Relaxed structures from a DFT study of these cases:
- the reaction Si* + Htfac(g) → Si(tfac)* + H* (on O) (tfac = trifluoroacetylacetonate) at a top Si atom (originally bonded to 4 O) on amorphous SiO2 with 1.4 free OH per nm²
- a top Si atom (originally bonded to 4 O) carrying 1 tfac (the surface has 1 H on its O atoms; tfac = trifluoroacetylacetonate) on amorphous SiO2 with 1.4 free OH per nm²

They can include metastable forms and reference structures, such as a clean host or a free molecule. Learned potentials proposed many of the starting structures, and made any amorphous part.

A slab (C5F3H13O60Si29), relaxed in r2SCAN+rVV10 with the first 34 atoms held:
110
Lattice="12.0481 0 0 -0.1842 12.0409 0 0 0 30" pbc="T T F"
H 6.495 8.504 6
H 1.397 2.37 6.221
H 5.891 4.253 6.189
H 11.44 11.547 6.235
O 0.269 11.591 6.618
O 0.771 2.226 6.933
O 8.161 3.645 7.092
H 10.633 4.226 7.212
Si 6.606 3.958 7.436
Si 6.571 8.685 7.449
Si 0.771 0.764 7.654
O 7.192 10.182 7.744
H 2.94 4.14 7.884
Si 9.444 3.98 8.027
O 5.941 2.668 8.148
O 7.549 7.546 8.092
O 5.076 8.57 8.086
O 2.237 0.405 8.21
O 6.488 5.182 8.481
O 9.145 0.083 8.704
O 11.695 0.874 8.784
O 9.067 5.368 8.81
O 3.884 10.753 8.875
O 9.703 2.679 8.951
Si 7.654 6.183 8.968
Si 7.948 10.878 9.001
Si 3.326 0.06 9.346
Si 10.2 1.178 9.301
Si 4.285 9.267 9.312
O 8.806 9.659 9.647
O 2.968 8.441 9.835
O 6.863 11.426 10.101
O 5.329 9.28 10.562
O 2.308 11.819 10.685
Si 3.044 4.294 9.377
O 4.466 1.146 9.64
Si 5.368 2.464 9.625
O 3.037 5.881 9.607
O 4.43 3.71 10.02
O 1.83 3.605 10.213
O 6.71 2.34 10.53
O 7.337 6.407 10.536
Si 2.823 7.066 10.662
O 10.398 1.072 10.879
Si 9.123 9.46 11.263
O 1.381 6.89 11.392
O 9.119 3.21 11.601
O 11.786 3.24 11.706
O 4.063 7.14 11.714
O 10.568 10.047 11.663
Si 7.064 11.55 11.7
Si 7.701 2.465 11.768
Si 1.362 3.362 11.758
O 8.977 7.934 11.778
Si 10.485 2.329 11.898
Si 7.661 6.994 12.009
Si 5.024 8.439 11.953
O 7.983 10.299 12.077
Si 1.999 0.299 12.153
O 8.174 0.868 12.172
O 1.988 1.938 12.246
O 6.427 7.912 12.522
O 0.317 11.809 12.476
O 5.762 11.859 12.598
O 1.767 4.675 12.669
Si 1.097 6.193 12.845
O 4.265 9.444 12.932
O 6.878 3.027 12.993
Si 11.266 10.718 12.984
O 7.858 5.827 13.103
O 2.861 11.739 13.23
O 10.378 1.667 13.346
O 11.613 5.869 13.308
O 0.038 9.536 13.737
Si 9.129 0.596 13.907
O 1.616 7.321 13.904
O 10.043 11.372 13.876
Si 3.603 10.492 13.96
Si 6.191 0.009 14.258
H 11.164 2.799 14.394
O 7.593 11.682 14.391
Si 7.141 2.672 14.567
Si 11.166 5.046 14.645
Si 1.171 8.746 14.623
O 11.713 3.538 14.722
Si 8.021 5.471 14.696
O 5.991 1.534 14.845
O 8.56 1.917 14.795
O 2.501 9.669 14.798
O 9.586 5.106 14.871
O 4.831 11.109 14.861
O 7.16 4.158 15.201
O 7.552 6.692 15.626
O 11.941 5.82 15.876
H 8.217 7.335 15.911
O 0.606 8.526 16.109
H 11.746 8.191 16.189
O 9.998 7.644 16.67
H 0.927 3.655 16.961
C -0.049 5.516 17.172
H 1.988 5.016 17.274
C 1.027 4.571 17.547
C 10.11 7.007 17.716
C 11.134 6.074 18.066
F 8.117 8.103 18.427
H 1.02 4.346 18.61
C 9.028 7.215 18.806
H 11.195 5.756 19.097
F 8.405 6.055 19.077
F 9.593 7.648 19.949

A slab (C5F3H13O60Si29), relaxed in r2SCAN+rVV10 with the first 34 atoms held:
110
Lattice="12.0481 0 0 -0.1842 12.0409 0 0 0 30" pbc="T T F"
H 6.495 8.504 6
H 1.397 2.37 6.221
H 5.891 4.253 6.189
H 11.44 11.547 6.235
O 0.269 11.591 6.618
O 0.771 2.226 6.933
O 8.161 3.645 7.092
H 10.633 4.226 7.212
Si 6.606 3.958 7.436
Si 6.571 8.685 7.449
Si 0.771 0.764 7.654
O 7.192 10.182 7.744
H 2.94 4.14 7.884
Si 9.444 3.98 8.027
O 5.941 2.668 8.148
O 7.549 7.546 8.092
O 5.076 8.57 8.086
O 2.237 0.405 8.21
O 6.488 5.182 8.481
O 9.145 0.083 8.704
O 11.695 0.874 8.784
O 9.067 5.368 8.81
O 3.884 10.753 8.875
O 9.703 2.679 8.951
Si 7.654 6.183 8.968
Si 7.948 10.878 9.001
Si 3.326 0.06 9.346
Si 10.2 1.178 9.301
Si 4.285 9.267 9.312
O 8.806 9.659 9.647
O 2.968 8.441 9.835
O 6.863 11.426 10.101
O 5.329 9.28 10.562
O 2.308 11.819 10.685
Si 2.936 4.303 9.368
O 4.474 1.152 9.647
Si 5.32 2.52 9.628
O 2.957 5.892 9.598
O 4.31 3.715 9.991
O 1.705 3.656 10.221
O 7.345 6.42 10.538
O 6.567 2.652 10.643
Si 2.837 7.074 10.662
O 10.486 1.111 10.874
Si 9.112 9.488 11.294
O 1.422 6.962 11.45
O 9.135 3.261 11.527
Si 7.72 2.497 11.736
O 4.093 7.129 11.697
Si 7.09 11.609 11.671
O 8.129 0.927 11.809
Si 1.332 3.362 11.79
O 8.974 7.95 11.804
O 10.529 10.089 11.817
Si 10.435 2.338 11.927
O 11.771 3.224 11.901
Si 5.044 8.436 11.941
Si 7.663 6.994 12.015
O 7.964 10.324 12.084
Si 2.033 0.319 12.16
O 2.045 1.953 12.189
O 6.436 7.918 12.536
O 0.365 11.805 12.527
O 5.809 11.897 12.626
O 1.767 4.687 12.687
Si 1.131 6.201 12.853
O 4.283 9.444 12.918
O 7.8 5.811 13.113
Si 11.331 10.736 13.092
O 7.188 2.887 13.181
O 11.611 5.998 13.224
O 2.922 11.764 13.228
O 10.17 1.641 13.34
O 0.136 9.521 13.786
Si 3.694 10.532 13.94
O 1.659 7.268 14.001
Si 9.324 0.58 14.245
O 10.255 11.387 14.18
Si 6.284 0.024 14.252
O 7.718 11.729 14.299
O 9.636 4.841 14.611
Si 1.31 8.751 14.603
Si 8.086 5.352 14.661
Si 11.004 5.665 14.688
O 0.771 2.02 14.781
Si 7.352 2.569 14.761
O 2.608 9.691 14.81
O 4.937 11.097 14.854
O 6.136 1.482 14.981
O 8.721 1.791 15.248
O 7.256 4.09 15.317
O 0.093 4.698 15.399
O 10.654 6.988 15.554
O 7.845 6.585 15.673
H 8.617 7.153 15.791
H 11.369 7.587 15.852
C 0.965 2.013 15.982
F 0.625 11.668 16.047
O 0.748 8.449 16.125
F 2.783 0.503 16.256
C 1.492 0.669 16.57
C 0.348 4.329 16.651
H 0.696 9.233 16.681
C 0.796 3.076 16.933
H 0.731 6.253 17.468
C 0.16 5.354 17.714
H 11.157 5.649 17.77
F 1.384 0.57 17.908
H 1.021 2.861 17.967
H 0.474 4.973 18.682

A slab (C5F3H13O60Si29), relaxed in r2SCAN+rVV10 with the first 34 atoms held:
110
Lattice="12.0481 0 0 -0.1842 12.0409 0 0 0 30" pbc="T T F"
H 6.495 8.504 6
H 1.397 2.37 6.221
H 5.891 4.253 6.189
H 11.44 11.547 6.235
O 0.269 11.591 6.618
O 0.771 2.226 6.933
O 8.161 3.645 7.092
H 10.633 4.226 7.212
Si 6.606 3.958 7.436
Si 6.571 8.685 7.449
Si 0.771 0.764 7.654
O 7.192 10.182 7.744
H 2.94 4.14 7.884
Si 9.444 3.98 8.027
O 5.941 2.668 8.148
O 7.549 7.546 8.092
O 5.076 8.57 8.086
O 2.237 0.405 8.21
O 6.488 5.182 8.481
O 9.145 0.083 8.704
O 11.695 0.874 8.784
O 9.067 5.368 8.81
O 3.884 10.753 8.875
O 9.703 2.679 8.951
Si 7.654 6.183 8.968
Si 7.948 10.878 9.001
Si 3.326 0.06 9.346
Si 10.2 1.178 9.301
Si 4.285 9.267 9.312
O 8.806 9.659 9.647
O 2.968 8.441 9.835
O 6.863 11.426 10.101
O 5.329 9.28 10.562
O 2.308 11.819 10.685
Si 3.037 4.291 9.372
O 4.468 1.144 9.64
Si 5.365 2.465 9.625
O 3.033 5.878 9.601
O 4.423 3.708 10.02
O 1.818 3.587 10.188
O 6.705 2.346 10.534
O 7.316 6.424 10.529
Si 2.818 7.061 10.658
O 10.402 1.081 10.881
Si 9.129 9.457 11.266
O 1.384 6.874 11.395
O 9.116 3.213 11.6
O 11.784 3.255 11.72
Si 1.364 3.363 11.741
O 4.066 7.136 11.704
O 10.577 10.025 11.684
Si 7.07 11.55 11.698
Si 7.701 2.464 11.769
O 8.962 7.93 11.78
Si 10.485 2.338 11.904
Si 7.635 7.008 12.001
Si 5.006 8.445 11.951
O 7.993 10.302 12.076
Si 2 0.303 12.151
O 8.175 0.868 12.169
O 1.981 1.938 12.232
O 6.412 7.933 12.537
O 0.324 11.8 12.48
O 1.801 4.668 12.628
O 5.766 11.848 12.597
Si 1.167 6.184 12.874
O 4.233 9.439 12.933
O 6.884 3.017 13.002
Si 11.277 10.711 13
O 7.784 5.825 13.085
O 2.876 11.761 13.226
O 10.375 1.677 13.354
O 11.704 5.887 13.419
O 1.707 7.379 13.845
O 0.052 9.552 13.783
Si 9.138 0.596 13.913
O 10.052 11.376 13.882
Si 3.601 10.51 13.96
Si 6.015 12.039 14.254
O 7.601 11.673 14.388
H 11.244 2.786 14.458
Si 7.138 2.653 14.575
Si 8.055 5.408 14.638
Si 1.214 8.744 14.614
O 9.589 4.946 14.682
Si 11.189 5.005 14.682
O 5.988 1.517 14.847
O 8.556 1.902 14.814
O 11.794 3.522 14.785
O 2.497 9.723 14.828
O 4.846 11.093 14.86
O 7.161 4.143 15.207
O 2.136 5.057 15.424
O 7.865 6.666 15.633
H 7.001 7.066 15.738
O 11.617 5.818 16.064
O 0.668 8.391 16.087
F 4.42 4.058 16.239
H 0.203 7.547 16.152
C 2.148 4.705 16.586
C 3.475 4.149 17.166
C 11.895 5.271 17.27
C 1.064 4.75 17.54
F 3.29 2.931 17.707
H 9.917 4.803 17.849
F 3.928 4.958 18.148
C 10.777 5.357 18.238
H 10.456 6.398 18.334
H 1.244 4.361 18.533
H 11.052 4.965 19.213

A slab (C5F3H13O60Si29), relaxed in r2SCAN+rVV10 with the first 34 atoms held:
110
Lattice="12.0481 0 0 -0.1842 12.0409 0 0 0 30" pbc="T T F"
H 6.495 8.504 6
H 1.397 2.37 6.221
H 5.891 4.253 6.189
H 11.44 11.547 6.235
O 0.269 11.591 6.618
O 0.771 2.226 6.933
O 8.161 3.645 7.092
H 10.633 4.226 7.212
Si 6.606 3.958 7.436
Si 6.571 8.685 7.449
Si 0.771 0.764 7.654
O 7.192 10.182 7.744
H 2.94 4.14 7.884
Si 9.444 3.98 8.027
O 5.941 2.668 8.148
O 7.549 7.546 8.092
O 5.076 8.57 8.086
O 2.237 0.405 8.21
O 6.488 5.182 8.481
O 9.145 0.083 8.704
O 11.695 0.874 8.784
O 9.067 5.368 8.81
O 3.884 10.753 8.875
O 9.703 2.679 8.951
Si 7.654 6.183 8.968
Si 7.948 10.878 9.001
Si 3.326 0.06 9.346
Si 10.2 1.178 9.301
Si 4.285 9.267 9.312
O 8.806 9.659 9.647
O 2.968 8.441 9.835
O 6.863 11.426 10.101
O 5.329 9.28 10.562
O 2.308 11.819 10.685
Si 2.939 4.304 9.369
O 4.467 1.156 9.646
Si 5.316 2.519 9.624
O 2.94 5.889 9.605
O 4.319 3.724 9.99
O 1.72 3.626 10.217
O 7.333 6.422 10.533
O 6.565 2.622 10.638
Si 2.82 7.076 10.669
O 10.466 1.099 10.877
Si 9.127 9.483 11.292
O 1.402 6.966 11.443
O 9.114 3.254 11.527
Si 7.702 2.491 11.745
O 4.088 7.124 11.691
Si 7.091 11.596 11.674
Si 1.31 3.368 11.78
O 8.969 7.946 11.799
O 10.549 10.058 11.833
O 8.12 0.921 11.863
Si 10.42 2.337 11.918
O 11.747 3.23 11.863
Si 5.033 8.433 11.94
Si 7.652 7.001 12.003
O 7.985 10.326 12.083
Si 2.034 0.308 12.165
O 1.983 1.948 12.236
O 6.431 7.923 12.534
O 0.383 11.765 12.558
O 5.805 11.865 12.623
O 1.704 4.696 12.678
Si 1.07 6.22 12.854
O 4.273 9.442 12.909
O 7.794 5.81 13.09
Si 11.338 10.7 13.123
O 7.154 2.914 13.175
O 11.524 6.037 13.164
O 2.947 11.786 13.222
O 10.191 1.664 13.349
O 0.08 9.516 13.908
Si 3.668 10.517 13.937
O 1.61 7.272 13.991
Si 9.304 0.585 14.215
O 10.244 11.409 14.157
O 7.709 11.703 14.314
Si 6.087 12.029 14.251
Si 7.99 5.349 14.642
Si 7.316 2.55 14.748
O 9.567 4.972 14.719
Si 10.98 5.731 14.665
Si 1.274 8.72 14.711
O 2.566 9.704 14.775
H 8.801 8.857 14.89
O 4.924 11.068 14.854
O 6.111 1.458 14.957
O 8.693 1.789 15.212
O 7.223 4.061 15.328
O 10.683 7.223 15.332
O 0.089 4.896 15.398
O 7.539 6.618 15.544
H 9.936 9.826 15.822
C 9.232 8.991 15.881
H 0.239 5.114 16.333
C 10.006 7.805 16.307
O 0.898 8.5 16.26
H 7.197 6.413 16.417
H 0.718 7.618 16.611
H 8.452 9.244 16.595
C 10.072 7.434 17.627
O 0.042 6.165 17.73
C 11.051 6.604 18.229
H 9.376 7.922 18.297
C 10.793 6.291 19.724
F 9.608 5.664 19.868
F 11.739 5.518 20.237
F 10.736 7.427 20.443
